Relaxed point defects in AlZr3Ag2 (P4/mmm)

Each is one defect in a periodic cell, named by the atoms that it adds and removes. Nearby atoms may have rearranged, and its site needn't be the most stable one. Unless it was free, the lattice is the bulk crystal's, which may come from another functional.

One Al vacancy (Ag20Al9Zr30), relaxed in r2SCAN:
59
Lattice="9.1308 3.0436 0 -3.0436 9.1308 0 -3.0436 6.0872 12.6033" pbc="T T T"
Al 5.994 3.037 0
Al -0.004 3.135 0.004
Al 3.124 3.083 0.004
Al 0.041 6.009 -0.001
Al 3.044 6.087 0
Al 6.046 6.165 0.001
Al 0.093 9.137 0
Zr 7.627 4.547 1.904
Zr -1.54 7.629 1.896
Zr -1.537 10.638 1.908
Zr 4.585 10.669 1.895
Zr 1.49 7.578 2.048
Zr 4.533 7.642 2.043
Zr 1.553 4.538 2.051
Zr -1.525 4.568 2.06
Zr 4.598 4.597 2.051
Zr 1.524 10.651 2.067
Ag -3.045 9.128 4.088
Ag -0.002 3.013 4.155
Ag -0.026 6.097 4.173
Ag 3.049 6.09 4.193
Ag 6.105 6.084 4.173
Ag -0.045 9.126 4.154
Ag 3.056 9.15 4.173
Ag 6.083 9.17 4.156
Ag -0.008 12.157 4.181
Ag 3.086 12.172 4.154
Zr -1.53 4.57 6.315
Zr 1.508 4.586 6.302
Zr -1.53 7.606 6.302
Zr 1.526 7.626 6.293
Zr 4.583 7.613 6.308
Zr -1.54 10.649 6.296
Zr 1.518 10.636 6.31
Zr 4.574 10.656 6.301
Zr 1.536 13.676 6.302
Zr 4.574 13.692 6.288
Ag -0.042 6.089 8.449
Ag 3.052 6.105 8.423
Ag -3.04 9.092 8.447
Ag -0.013 9.111 8.43
Ag 3.089 9.136 8.449
Ag -3.062 12.178 8.431
Ag -0.006 12.171 8.41
Ag 3.07 12.165 8.431
Ag 3.045 15.248 8.449
Ag 6.089 9.133 8.515
Zr 1.52 7.611 10.537
Zr 4.569 13.694 10.543
Zr -1.489 10.62 10.56
Zr 1.554 10.683 10.555
Zr -1.554 13.664 10.553
Zr 1.491 13.724 10.552
Zr -1.542 7.593 10.708
Zr 4.581 7.624 10.695
Zr 4.583 10.633 10.707
Zr -4.583 13.714 10.7
Al 3.048 15.126 12.6
Al -0.08 15.178 12.6
